Relaxed structures from a DFT study of these cases:
- tricarbonyl(2,3-dimethylbutadiene)ruthenium adsorbed on a full inhibitor layer of acetic acid (bound by AcOH + NH2* → C2H3O2* + NH3; 4.3 per nm²) on amorphous Si3N4 with 4.3 NH2 and 4.3 NH per nm²
- the reaction Ru(dmbd)(CO)3 → RuC9H10O3(NH2)* (in which the surface's Si-N bond parts, with what it took from the surface in brackets; Ru(dmbd)(CO)3 = tricarbonyl(2,3-dimethylbutadiene)ruthenium) at a full inhibitor layer of acetic acid (bound by AcOH + NH2* → C2H3O2* + NH3; 4.3 per nm²) on amorphous Si3N4 with 4.3 NH2 and 4.3 NH per nm²
- the reaction [C2H3O2]* + Ru(dmbd)(CO)3 → [C2H3O2]Ru(dmbd)(CO)2* + CO (Ru(dmbd)(CO)3 = tricarbonyl(2,3-dimethylbutadiene)ruthenium) at a full inhibitor layer of acetic acid (bound by AcOH + NH2* → C2H3O2* + NH3; 4.3 per nm²) on amorphous Si3N4 with 4.3 NH2 and 4.3 NH per nm²
- the reaction Ru(dmbd)(CO)3 → Ru(dmbd)(CO)2* + CO (Ru(dmbd)(CO)3 = tricarbonyl(2,3-dimethylbutadiene)ruthenium) at a full inhibitor layer of acetic acid (bound by AcOH + NH2* → C2H3O2* + NH3; 4.3 per nm²) on amorphous Si3N4 with 4.3 NH2 and 4.3 NH per nm²
- tricarbonyl(2,3-dimethylbutadiene)ruthenium adsorbed on a full inhibitor layer of acetic acid (bound by AcOH + NH2* → C2H3O2* + NH3; 4.3 per nm²), less one molecule per cell, on amorphous Si3N4 with 4.3 NH2 and 4.3 NH per nm²
- the reaction Ru(dmbd)(CO)3 → RuC9H10O3(NH2)* (in which the surface's Si-N bond parts, with what it took from the surface in brackets; Ru(dmbd)(CO)3 = tricarbonyl(2,3-dimethylbutadiene)ruthenium) at a full inhibitor layer of acetic acid (bound by AcOH + NH2* → C2H3O2* + NH3; 4.3 per nm²), less one molecule per cell, on amorphous Si3N4 with 4.3 NH2 and 4.3 NH per nm²
- the reaction [C2H3O2]* + Ru(dmbd)(CO)3 → [C2H3O2]Ru(dmbd)(CO)2* + CO (Ru(dmbd)(CO)3 = tricarbonyl(2,3-dimethylbutadiene)ruthenium) at a full inhibitor layer of acetic acid (bound by AcOH + NH2* → C2H3O2* + NH3; 4.3 per nm²), less one molecule per cell, on amorphous Si3N4 with 4.3 NH2 and 4.3 NH per nm²
- the reaction Ru(dmbd)(CO)3 → Ru(dmbd)(CO)2* + CO (Ru(dmbd)(CO)3 = tricarbonyl(2,3-dimethylbutadiene)ruthenium) at a full inhibitor layer of acetic acid (bound by AcOH + NH2* → C2H3O2* + NH3; 4.3 per nm²), less one molecule per cell, on amorphous Si3N4 with 4.3 NH2 and 4.3 NH per nm²

They can include metastable forms and reference structures, such as a clean host or a free molecule. Learned potentials proposed many of the starting structures, and made any amorphous part.

A slab (C18H43N41O12RuSi31), relaxed in r2SCAN+rVV10 with the first 39 atoms held:
146
Lattice="10.7284 0 0 0.5929 10.8538 0 0 0 30" pbc="T T F"
H 2.188 4.547 6
H 5.754 2.33 6.18
H 10.494 4.261 6.169
H 3.997 7.335 6.398
H 6.981 8.052 6.417
H 3.483 2.948 6.589
H 6.258 10.457 6.727
H 5.228 4.859 6.786
Si 1.007 4.577 6.898
H 1.956 8.568 7.009
H 10.335 1.802 7.178
N 3.734 6.919 7.282
Si 5.192 1.868 7.478
N 3.711 2.662 7.536
N 8.811 6.255 7.483
H 2.967 10.382 7.474
N 5.474 0.144 7.553
H 8.732 0.884 7.606
H 11.187 8.916 7.608
N 0.959 6.191 7.706
Si 7.428 7.49 7.714
N 8.138 0.096 7.828
Si 4.791 5.75 7.882
Si 2.231 7.385 7.867
N 10.335 8.554 8.019
N 1.193 3.546 8.275
Si 10.277 6.88 8.401
N 3.258 10.443 8.433
Si 10.619 2.415 8.501
N 6.178 6.616 8.522
Si 6.697 0.455 8.707
N 6.376 2.136 8.839
Si 2.889 3.427 8.774
Si 9.291 9.658 8.783
Si 8.696 4.95 8.914
N 7.897 8.588 8.904
N 9.094 3.269 8.985
N 3.942 4.813 9.137
N 2.371 7.853 9.543
Si 2.258 0.793 9.621
N 0.535 1.146 9.58
Si 3.482 9.262 9.636
Si 7.49 3.037 9.844
N 9.799 5.958 9.789
N 7.271 4.745 9.883
N 3.086 2.258 9.984
N 4.974 8.633 10.019
Si 6.629 8.921 10.029
Si 6.419 6.201 10.213
N 7.108 10.529 10.334
N 9.651 10.502 10.316
Si 3.941 5.08 10.834
N 3.402 10.553 10.816
Si 10.509 0.28 10.916
Si 1.977 7.051 11.092
N 7.038 7.594 11.082
N 5.011 6.289 11.239
N 2.305 5.328 11.268
N 7.773 2.503 11.484
Si 10.03 5.743 11.453
Si 8.422 10.294 11.503
Si 3.67 2.447 11.601
N 4.675 3.782 11.622
Si 4.705 7.941 11.64
N 0.391 7.044 11.731
N 0.938 9.708 11.676
N 10.524 4.118 11.841
N 3.026 7.99 12.136
N 4.74 1.251 12.165
N 10.461 1.373 12.298
Si 9.42 2.774 12.287
Si 1.458 4.233 12.342
Si 4.367 10.707 12.274
Si 10.64 8.543 12.406
N 8.973 8.827 12.362
Si 6.436 1.711 12.515
N 2.212 2.688 12.528
N 8.718 6.011 12.516
Si 7.923 7.488 12.508
H 4.918 4.084 12.565
N 5.24 9.276 12.615
N 7.318 0.307 12.843
Si 2.149 9.354 12.85
Si 1.285 1.399 13.213
H 8.562 5.378 13.294
N 2.914 10.834 13.315
H 5.737 9.225 13.493
H 7.589 0.07 13.785
O 9.099 3.26 13.849
O 6.257 2.692 13.855
O 1.443 4.872 13.919
O 7.011 7.644 13.893
N 0.907 8.617 13.902
O 3.674 5.139 14.039
H 1.19 7.672 14.164
C 2.598 5.089 14.595
H 9.826 7.228 14.749
O 0.776 1.711 14.765
O 7.144 5.661 14.944
C 6.691 6.776 14.887
H 9.263 9.256 14.88
C 5.762 2.11 14.997
C 8.913 2.655 15.04
O 5.535 0.928 15.058
O 8.544 1.518 15.157
H 4.741 7.432 15.351
O 2.767 2.307 15.615
H 5.067 3.971 15.713
H 10.519 5.83 15.683
C 10.104 6.822 15.712
C 1.647 1.906 15.794
C 5.718 7.379 15.841
C 9.041 9.55 15.899
H 8.658 10.547 16.037
C 5.589 3.096 16.097
H 10.266 3.832 16.137
H 8.636 4.483 16.083
C 2.411 5.33 16.053
H 6.001 8.401 16.096
C 9.211 3.564 16.183
H 2.117 6.381 16.205
C 2.351 9.366 16.213
Ru 0.634 8.742 16.272
O 3.458 9.713 16.335
H 6.571 3.434 16.428
H 1.618 4.709 16.463
H 3.344 5.138 16.575
H 5.631 6.761 16.732
H 5.042 2.633 16.912
C 9.532 7.315 16.865
C 8.963 8.655 16.933
H 0.094 1.112 17.059
C 1.055 1.614 17.137
H 8.997 3.062 17.123
H 1.76 0.989 17.684
H 0.956 2.551 17.691
H 10.265 5.649 17.997
C 9.553 6.466 18.106
C 0.907 8.77 18.068
H 7.991 10.127 18.145
C 8.394 9.121 18.246
H 8.562 6.026 18.264
H 7.583 8.461 18.566
H 9.806 7.023 19.007
H 9.136 9.126 19.047
O 1.141 8.818 19.203

A slab (C10H33N41O10Si31), relaxed in r2SCAN+rVV10 with the first 39 atoms held:
125
Lattice="10.7284 0 0 0.5929 10.8538 0 0 0 25" pbc="T T F"
H 2.188 4.547 6
H 5.754 2.33 6.18
H 10.494 4.261 6.169
H 3.997 7.335 6.398
H 6.981 8.052 6.418
H 3.483 2.948 6.589
H 6.258 10.457 6.727
H 5.228 4.859 6.786
Si 1.007 4.577 6.898
H 1.956 8.568 7.009
H 10.335 1.802 7.179
N 3.734 6.919 7.282
Si 5.192 1.868 7.478
N 3.711 2.662 7.536
N 8.811 6.255 7.483
H 2.967 10.382 7.474
N 5.474 0.144 7.553
H 8.732 0.884 7.606
H 11.187 8.916 7.608
N 0.959 6.191 7.706
Si 7.428 7.49 7.714
N 8.138 0.096 7.828
Si 4.791 5.75 7.882
Si 2.231 7.385 7.867
N 10.335 8.554 8.019
N 1.193 3.546 8.275
Si 10.277 6.88 8.401
N 3.258 10.443 8.433
Si 10.619 2.415 8.501
N 6.178 6.616 8.522
Si 6.697 0.455 8.707
N 6.376 2.136 8.839
Si 2.889 3.427 8.774
Si 9.291 9.658 8.783
Si 8.696 4.95 8.914
N 7.897 8.588 8.904
N 9.094 3.269 8.985
N 3.942 4.813 9.137
N 2.371 7.853 9.543
Si 2.261 0.793 9.616
N 0.54 1.148 9.575
Si 3.48 9.26 9.636
Si 7.49 3.038 9.842
N 9.795 5.962 9.792
N 7.271 4.747 9.885
N 3.081 2.263 9.986
N 4.975 8.628 10
Si 6.626 8.925 10.02
Si 6.414 6.202 10.216
N 7.103 10.53 10.338
N 9.645 10.527 10.305
Si 3.935 5.083 10.831
N 3.41 10.557 10.809
Si 10.519 0.266 10.901
Si 1.979 7.064 11.102
N 7.008 7.609 11.103
N 5.008 6.285 11.24
N 2.304 5.331 11.274
N 7.767 2.501 11.484
Si 10.035 5.747 11.457
Si 8.427 10.299 11.497
Si 3.667 2.451 11.598
N 4.665 3.79 11.637
Si 4.729 7.947 11.636
N 0.965 9.687 11.613
N 0.395 7.043 11.744
N 10.51 4.106 11.836
N 4.744 1.253 12.145
N 3.047 8.002 12.132
N 10.461 1.359 12.29
Si 9.415 2.761 12.282
Si 1.446 4.233 12.335
N 8.992 8.832 12.318
Si 4.364 10.71 12.265
Si 10.66 8.558 12.418
Si 6.432 1.701 12.5
N 2.218 2.696 12.545
N 8.716 6.013 12.516
Si 7.953 7.504 12.498
H 4.889 4.1 12.581
N 5.21 9.278 12.647
Si 2.145 9.361 12.84
N 7.278 0.276 12.856
Si 1.276 1.396 13.2
H 8.589 5.402 13.317
H 6 9.362 13.267
N 2.92 10.848 13.305
H 7.77 0.221 13.744
O 6.254 2.665 13.866
O 9.05 3.17 13.852
O 1.35 4.951 13.866
O 7.065 7.706 13.894
N 0.875 8.781 13.87
O 3.568 5.104 14.19
C 2.433 5.291 14.577
H 0.975 8.064 14.572
O 0.839 1.818 14.733
C 6.698 6.863 14.881
O 5.219 1.02 15.013
C 5.611 2.163 14.957
C 8.938 2.539 15.043
O 7.2 5.776 15.032
H 4.737 7.598 15.1
O 8.628 1.379 15.159
H 5.657 4.167 15.733
C 5.62 7.455 15.728
H 2.885 0.216 15.919
C 1.587 1.863 15.872
C 2.108 5.951 15.884
H 2.531 6.958 15.886
H 10.212 3.9 16.043
C 5.469 3.152 16.067
H 1.038 5.991 16.067
H 5.926 8.441 16.083
C 9.219 3.467 16.177
H 8.495 4.282 16.155
H 1.793 10.643 16.23
C 1.971 0.533 16.43
O 1.859 2.924 16.372
H 4.473 3.053 16.499
H 5.383 6.795 16.558
H 2.591 5.388 16.681
H 6.197 2.886 16.838
H 9.166 2.928 17.119
H 2.175 0.63 17.494

A slab (C19H43N41O13RuSi31), relaxed in r2SCAN+rVV10 with the first 39 atoms held:
148
Lattice="10.7284 0 0 0.5929 10.8538 0 0 0 30" pbc="T T F"
H 2.188 4.547 6
H 5.754 2.33 6.18
H 10.494 4.261 6.169
H 3.997 7.335 6.398
H 6.981 8.052 6.417
H 3.483 2.948 6.589
H 6.258 10.457 6.727
H 5.228 4.859 6.786
Si 1.007 4.577 6.898
H 1.956 8.568 7.009
H 10.335 1.802 7.178
N 3.734 6.919 7.282
Si 5.192 1.868 7.478
N 3.711 2.662 7.536
N 8.811 6.255 7.483
H 2.967 10.382 7.474
N 5.474 0.144 7.553
H 8.732 0.884 7.606
H 11.187 8.916 7.608
N 0.959 6.191 7.706
Si 7.428 7.49 7.714
N 8.138 0.096 7.828
Si 4.791 5.75 7.882
Si 2.231 7.385 7.867
N 10.335 8.554 8.019
N 1.193 3.546 8.275
Si 10.277 6.88 8.401
N 3.258 10.443 8.433
Si 10.619 2.415 8.501
N 6.178 6.616 8.522
Si 6.697 0.455 8.707
N 6.376 2.136 8.839
Si 2.889 3.427 8.774
Si 9.291 9.658 8.783
Si 8.696 4.95 8.914
N 7.897 8.588 8.904
N 9.094 3.269 8.985
N 3.942 4.813 9.137
N 2.371 7.853 9.543
Si 2.238 0.795 9.616
N 0.525 1.13 9.609
Si 3.468 9.262 9.629
Si 7.496 3.038 9.841
N 9.8 5.969 9.801
N 7.267 4.745 9.875
N 3.07 2.261 9.989
N 4.97 8.661 9.985
Si 6.622 8.926 10.005
Si 6.389 6.186 10.202
N 7.127 10.531 10.316
N 9.716 10.458 10.336
Si 3.909 5.095 10.825
N 3.348 10.542 10.814
Si 10.543 0.243 11.01
Si 1.973 7.09 11.116
N 6.943 7.597 11.082
N 4.978 6.295 11.211
N 2.283 5.36 11.262
N 7.797 2.509 11.476
Si 10.031 5.756 11.472
Si 8.424 10.288 11.476
Si 3.681 2.478 11.592
N 4.676 3.814 11.611
Si 4.751 7.953 11.614
N 0.394 7.067 11.782
N 10.527 4.137 11.877
N 0.878 9.698 12.026
N 4.784 1.275 12.087
N 3.055 8.028 12.114
N 8.88 8.795 12.228
Si 4.402 10.746 12.213
N 10.513 1.403 12.321
Si 9.442 2.783 12.31
Si 1.466 4.279 12.371
Si 6.47 1.713 12.482
N 8.686 6.012 12.502
Si 7.864 7.474 12.485
Si 10.508 8.488 12.502
N 2.256 2.748 12.569
H 4.896 4.128 12.556
N 5.226 9.308 12.603
N 7.32 0.291 12.828
Si 2.291 9.382 12.948
Si 1.334 1.445 13.236
N 2.424 0.08 13.281
H 8.569 5.403 13.307
H 5.908 9.338 13.346
H 7.753 0.179 13.739
O 6.256 2.674 13.843
O 6.936 7.647 13.847
O 9.049 3.18 13.867
O 1.435 4.989 13.896
O 3.67 5.203 14.012
O 10.5 8.305 14.169
C 2.579 5.319 14.538
N 1.855 8.912 14.605
O 0.884 1.806 14.776
C 5.671 2.11 14.935
O 7.07 5.7 14.949
C 6.608 6.808 14.861
O 5.411 0.929 14.982
C 8.88 2.521 15.049
O 8.64 1.341 15.111
C 0.637 8.655 15.113
H 4.688 7.566 15.252
H 2.52 9.206 15.308
H 3.218 0.628 15.662
H 8.494 8.265 15.702
C 5.632 7.443 15.79
C 1.58 1.978 15.944
H 5.897 4.024 15.886
C 2.356 5.796 15.922
C 5.374 3.083 16.026
H 4.298 3.279 16.018
H 1.511 6.481 15.967
H 8.327 4.276 16.092
H 5.989 8.431 16.083
C 9.014 3.439 16.207
H 10.027 3.843 16.207
H 9.35 6.573 16.208
H 8.271 10.012 16.18
H 3.253 6.258 16.318
C 2.435 0.841 16.389
C 8.648 9.03 16.449
H 2.085 4.936 16.534
H 2.399 10.809 16.489
O 1.435 2.993 16.568
H 5.478 6.817 16.665
H 5.615 2.623 16.983
H 8.838 2.9 17.133
C 9.918 6.747 17.118
Ru 10.739 8.784 17.067
H 2.869 1.085 17.355
H 10.539 5.906 17.41
C 10.881 10.617 17.497
O 10.292 0.864 17.845
C 8.66 8.695 17.845
C 1.671 8.398 17.866
C 9.344 7.499 18.204
O 2.714 8.182 18.32
H 7.957 10.62 18.453
C 8.038 9.611 18.857
H 7.025 9.267 19.092
C 9.494 7.04 19.623
H 10.369 6.399 19.723
H 8.598 9.657 19.79
H 8.62 6.448 19.916
H 9.589 7.864 20.329

A slab (C19H43N41O13RuSi31), relaxed in r2SCAN+rVV10 with the first 39 atoms held:
148
Lattice="10.7284 0 0 0.5929 10.8538 0 0 0 30" pbc="T T F"
H 2.188 4.547 6
H 5.754 2.33 6.18
H 10.494 4.261 6.169
H 3.997 7.335 6.398
H 6.981 8.052 6.417
H 3.483 2.948 6.589
H 6.258 10.457 6.727
H 5.228 4.859 6.786
Si 1.007 4.577 6.898
H 1.956 8.568 7.009
H 10.335 1.802 7.178
N 3.734 6.919 7.282
Si 5.192 1.868 7.478
N 3.711 2.662 7.536
N 8.811 6.255 7.483
H 2.967 10.382 7.474
N 5.474 0.144 7.553
H 8.732 0.884 7.606
H 11.187 8.916 7.608
N 0.959 6.191 7.706
Si 7.428 7.49 7.714
N 8.138 0.096 7.828
Si 4.791 5.75 7.882
Si 2.231 7.385 7.867
N 10.335 8.554 8.019
N 1.193 3.546 8.275
Si 10.277 6.88 8.401
N 3.258 10.443 8.433
Si 10.619 2.415 8.501
N 6.178 6.616 8.522
Si 6.697 0.455 8.707
N 6.376 2.136 8.839
Si 2.889 3.427 8.774
Si 9.291 9.658 8.783
Si 8.696 4.95 8.914
N 7.897 8.588 8.904
N 9.094 3.269 8.985
N 3.942 4.813 9.137
N 2.371 7.853 9.543
Si 2.236 0.794 9.619
N 0.521 1.126 9.612
Si 3.471 9.262 9.626
Si 7.497 3.038 9.838
N 9.8 5.966 9.795
N 7.265 4.742 9.872
N 3.069 2.261 9.99
N 4.97 8.661 10
Si 6.628 8.919 10.014
Si 6.394 6.186 10.201
N 9.714 10.442 10.346
N 7.13 10.528 10.32
Si 3.912 5.101 10.825
N 3.35 10.54 10.814
Si 10.539 0.239 11.017
Si 1.967 7.093 11.117
N 6.977 7.581 11.065
N 4.981 6.302 11.217
N 2.287 5.367 11.264
N 7.801 2.508 11.47
Si 10.03 5.752 11.462
Si 8.422 10.283 11.49
Si 3.684 2.48 11.592
N 4.674 3.821 11.614
Si 4.727 7.954 11.623
N 10.532 4.13 11.844
N 11.111 7.072 11.762
N 0.869 9.698 12.039
N 4.791 1.28 12.084
N 3.039 8.026 12.135
Si 4.413 10.747 12.208
N 10.515 1.403 12.326
Si 9.447 2.786 12.298
N 8.866 8.798 12.275
Si 1.462 4.277 12.356
Si 6.479 1.724 12.487
N 8.696 6.004 12.5
Si 7.858 7.457 12.489
Si 10.502 8.478 12.51
N 2.257 2.751 12.568
H 4.895 4.128 12.56
N 5.249 9.307 12.589
N 7.344 0.314 12.834
Si 2.283 9.394 12.961
Si 1.34 1.447 13.235
N 2.439 0.083 13.277
H 8.572 5.386 13.298
H 5.821 9.289 13.421
H 7.697 0.133 13.765
O 6.266 2.693 13.837
O 9.075 3.217 13.848
O 6.893 7.565 13.838
O 1.391 5.005 13.875
O 3.62 5.145 14.07
O 10.534 8.24 14.169
C 2.513 5.318 14.548
N 1.831 8.99 14.632
O 0.92 1.773 14.791
C 6.586 6.672 14.819
C 5.697 2.13 14.939
O 7.084 5.579 14.874
O 5.411 0.954 14.979
C 8.942 2.617 15.064
C 0.614 8.688 15.12
O 8.585 1.474 15.189
H 4.727 7.595 15.225
H 2.446 9.391 15.328
H 8.409 8.46 15.573
H 3.261 0.55 15.745
H 4.811 3.903 15.664
C 5.602 7.248 15.778
C 1.742 2.025 15.867
C 2.284 5.907 15.894
H 2.696 6.913 15.905
C 5.467 3.111 16.033
H 8.265 10.228 16.004
H 10.3 3.884 16.055
H 8.636 4.447 16.076
H 1.231 5.949 16.148
C 9.263 3.561 16.166
H 9.176 6.745 16.17
O 1.818 3.138 16.307
H 6.406 3.594 16.3
H 6.057 8.114 16.265
C 8.582 9.236 16.306
C 2.464 0.849 16.43
H 5.31 6.507 16.516
H 1.773 0.017 16.56
H 2.822 5.315 16.632
H 5.027 2.611 16.891
Ru 10.63 8.905 17.038
H 9.129 3.076 17.128
C 9.706 6.919 17.103
H 2.892 1.121 17.391
C 10.873 10.733 17.444
H 10.261 6.055 17.454
C 8.514 8.947 17.711
O 10.363 0.981 17.782
C 1.493 8.432 17.927
C 9.116 7.73 18.139
H 7.322 0.078 18.228
O 2.494 8.152 18.436
C 7.889 9.93 18.657
H 6.837 9.67 18.819
C 9.165 7.301 19.575
H 8.379 9.957 19.63
H 10.018 6.643 19.742
H 8.262 6.736 19.828
H 9.239 8.139 20.266

A slab (C10H33N41O10Si31), relaxed in r2SCAN+rVV10 with the first 39 atoms held:
125
Lattice="10.7284 0 0 0.5929 10.8538 0 0 0 25" pbc="T T F"
H 2.188 4.547 6
H 5.754 2.33 6.18
H 10.494 4.261 6.169
H 3.997 7.335 6.398
H 6.981 8.052 6.418
H 3.483 2.948 6.589
H 6.258 10.457 6.727
H 5.228 4.859 6.786
Si 1.007 4.577 6.898
H 1.956 8.568 7.009
H 10.335 1.802 7.179
N 3.734 6.919 7.282
Si 5.192 1.868 7.478
N 3.711 2.662 7.536
N 8.811 6.255 7.483
H 2.967 10.382 7.474
N 5.474 0.144 7.553
H 8.732 0.884 7.606
H 11.187 8.916 7.608
N 0.959 6.191 7.706
Si 7.428 7.49 7.714
N 8.138 0.096 7.828
Si 4.791 5.75 7.882
Si 2.231 7.385 7.867
N 10.335 8.554 8.019
N 1.193 3.546 8.275
Si 10.277 6.88 8.401
N 3.258 10.443 8.433
Si 10.619 2.415 8.501
N 6.178 6.616 8.522
Si 6.697 0.455 8.707
N 6.376 2.136 8.839
Si 2.889 3.427 8.774
Si 9.291 9.658 8.783
Si 8.696 4.95 8.914
N 7.897 8.588 8.904
N 9.094 3.269 8.985
N 3.942 4.813 9.137
N 2.371 7.853 9.543
Si 2.26 0.793 9.617
N 0.536 1.143 9.574
Si 3.485 9.26 9.635
Si 7.493 3.037 9.837
N 9.796 5.961 9.789
N 7.269 4.743 9.878
N 3.081 2.263 9.989
N 4.978 8.629 10.017
Si 6.634 8.918 10.034
Si 6.419 6.199 10.213
N 7.104 10.529 10.344
N 9.642 10.507 10.317
Si 3.932 5.092 10.829
N 3.417 10.559 10.809
Si 10.514 0.26 10.902
Si 1.967 7.068 11.103
N 7.049 7.586 11.082
N 5.011 6.29 11.238
N 2.299 5.336 11.272
N 7.775 2.502 11.474
Si 10.03 5.748 11.45
Si 8.421 10.296 11.517
Si 3.668 2.456 11.602
N 4.66 3.798 11.633
Si 4.704 7.941 11.64
N 0.961 9.686 11.625
N 11.112 7.048 11.749
N 10.51 4.105 11.819
N 3.034 7.995 12.14
N 4.749 1.265 12.162
N 10.465 1.36 12.284
Si 9.419 2.762 12.275
Si 1.44 4.231 12.323
Si 4.382 10.712 12.258
Si 10.649 8.561 12.439
N 8.973 8.833 12.371
Si 6.444 1.72 12.5
N 2.217 2.699 12.546
N 8.706 5.99 12.51
Si 7.94 7.486 12.504
H 4.907 4.104 12.571
N 5.252 9.283 12.602
Si 2.145 9.363 12.846
N 7.3 0.307 12.865
Si 1.281 1.391 13.192
N 2.938 10.843 13.309
H 8.744 5.466 13.377
H 5.788 9.237 13.455
H 7.734 0.2 13.774
O 6.286 2.735 13.827
O 9.081 3.177 13.852
O 1.316 4.941 13.859
O 6.943 7.559 13.851
N 0.877 8.789 13.88
O 3.522 5.209 14.171
C 2.38 5.328 14.568
H 0.969 8.094 14.606
O 0.826 1.745 14.735
C 5.709 2.269 14.973
O 5.34 1.128 15.098
C 9.005 2.57 15.06
C 7.065 6.972 15.06
O 8.612 1.443 15.219
O 8.053 6.365 15.398
H 5.011 6.634 15.39
H 4.78 4.013 15.684
C 1.633 1.805 15.836
H 10.451 3.834 15.949
C 2.029 5.935 15.893
C 5.833 7.162 15.883
H 5.572 8.221 15.924
C 5.583 3.342 16.002
H 0.955 6.064 16.013
H 2.543 6.892 15.999
H 2.602 10.604 16.038
O 2.252 2.8 16.103
H 6.499 3.93 16.058
C 9.436 3.491 16.154
H 8.805 4.38 16.162
C 1.586 0.554 16.645
H 2.399 5.269 16.672
H 0.546 0.289 16.843
H 5.984 6.768 16.885
H 5.331 2.904 16.964
H 9.389 2.979 17.112
H 2.151 0.672 17.565

A slab (C18H43N41O12RuSi31), relaxed in r2SCAN+rVV10 with the first 39 atoms held:
146
Lattice="10.7284 0 0 0.5929 10.8538 0 0 0 30" pbc="T T F"
H 2.188 4.547 6
H 5.754 2.33 6.18
H 10.494 4.261 6.169
H 3.997 7.335 6.398
H 6.981 8.052 6.417
H 3.483 2.948 6.589
H 6.258 10.457 6.727
H 5.228 4.859 6.786
Si 1.007 4.577 6.898
H 1.956 8.568 7.009
H 10.335 1.802 7.178
N 3.734 6.919 7.282
Si 5.192 1.868 7.478
N 3.711 2.662 7.536
N 8.811 6.255 7.483
H 2.967 10.382 7.474
N 5.474 0.144 7.553
H 8.732 0.884 7.606
H 11.187 8.916 7.608
N 0.959 6.191 7.706
Si 7.428 7.49 7.714
N 8.138 0.096 7.828
Si 4.791 5.75 7.882
Si 2.231 7.385 7.867
N 10.335 8.554 8.019
N 1.193 3.546 8.275
Si 10.277 6.88 8.401
N 3.258 10.443 8.433
Si 10.619 2.415 8.501
N 6.178 6.616 8.522
Si 6.697 0.455 8.707
N 6.376 2.136 8.839
Si 2.889 3.427 8.774
Si 9.291 9.658 8.783
Si 8.696 4.95 8.914
N 7.897 8.588 8.904
N 9.094 3.269 8.985
N 3.942 4.813 9.137
N 2.371 7.853 9.543
Si 2.262 0.793 9.616
N 0.538 1.137 9.569
Si 3.487 9.259 9.635
Si 7.496 3.038 9.825
N 9.799 5.962 9.784
N 7.267 4.742 9.873
N 3.08 2.265 9.994
N 4.981 8.634 10.027
Si 6.639 8.916 10.043
Si 6.421 6.199 10.216
N 9.641 10.503 10.317
N 7.105 10.532 10.352
Si 3.927 5.094 10.827
N 3.427 10.561 10.805
Si 10.517 0.249 10.897
Si 1.959 7.072 11.109
N 7.052 7.582 11.09
N 5.008 6.29 11.236
N 2.296 5.34 11.274
Si 10.025 5.751 11.442
N 7.783 2.489 11.452
Si 8.423 10.296 11.525
Si 3.66 2.456 11.612
N 4.652 3.798 11.631
Si 4.693 7.937 11.642
N 0.963 9.682 11.637
N 10.512 4.109 11.806
N 11.105 7.048 11.76
N 3.029 7.992 12.146
N 4.746 1.267 12.185
N 10.463 1.363 12.265
Si 9.423 2.766 12.254
Si 1.436 4.238 12.323
Si 4.385 10.701 12.256
N 8.973 8.84 12.371
Si 6.446 1.72 12.467
N 8.676 5.97 12.473
Si 7.943 7.49 12.514
Si 10.647 8.562 12.459
N 2.207 2.701 12.554
H 4.898 4.117 12.564
N 5.275 9.272 12.603
N 7.303 0.321 12.874
Si 2.144 9.354 12.869
Si 1.279 1.383 13.171
N 2.937 10.845 13.299
H 8.791 5.475 13.35
H 5.57 9.142 13.562
O 6.342 2.827 13.729
H 7.736 0.215 13.784
O 9.107 3.212 13.834
O 1.315 4.916 13.872
O 7.034 7.533 13.94
N 0.872 8.798 13.896
O 3.529 5.129 14.181
C 2.396 5.255 14.593
H 0.945 8.13 14.649
O 0.719 1.648 14.723
C 5.832 2.624 14.944
C 8.955 2.666 15.056
C 7.669 7.32 15.117
O 5.328 1.555 15.25
O 8.52 1.557 15.25
O 8.865 7.12 15.168
H 6.62 4.551 15.358
O 3.986 8.844 15.557
C 1.43 1.36 15.82
C 5.968 3.815 15.823
O 2.595 1.709 15.909
H 9.022 4.623 15.945
C 4.447 9.843 15.941
H 4.982 4.263 15.952
C 2.055 5.772 15.958
H 1.011 6.072 16.03
C 9.376 3.61 16.14
H 10.467 3.664 16.136
H 5.784 6.957 16.061
H 2.72 6.597 16.212
C 6.761 7.373 16.297
H 6.61 8.422 16.566
H 1.434 10.377 16.606
H 10.336 0.769 16.74
H 2.237 4.967 16.677
C 0.675 0.583 16.834
H 6.342 3.496 16.796
H 7.363 10.749 16.772
Ru 4.246 0.567 16.932
H 9.026 3.25 17.106
H 7.224 6.866 17.141
C 6.135 0.045 17.658
H 4.276 3.151 17.705
H 1.048 0.779 17.836
H 8.739 0.702 18.125
H 6.762 9.961 18.227
C 4.507 2.231 18.26
C 4.095 10.635 18.371
C 6.69 1.165 18.497
C 5.915 2.225 18.777
C 8.094 0.949 18.973
H 3.807 2.234 19.107
H 6.159 4.34 19.061
O 3.647 10.123 19.306
H 8.52 1.809 19.492
C 6.315 3.405 19.613
H 8.143 0.093 19.654
H 7.352 3.38 19.949
H 5.677 3.475 20.5
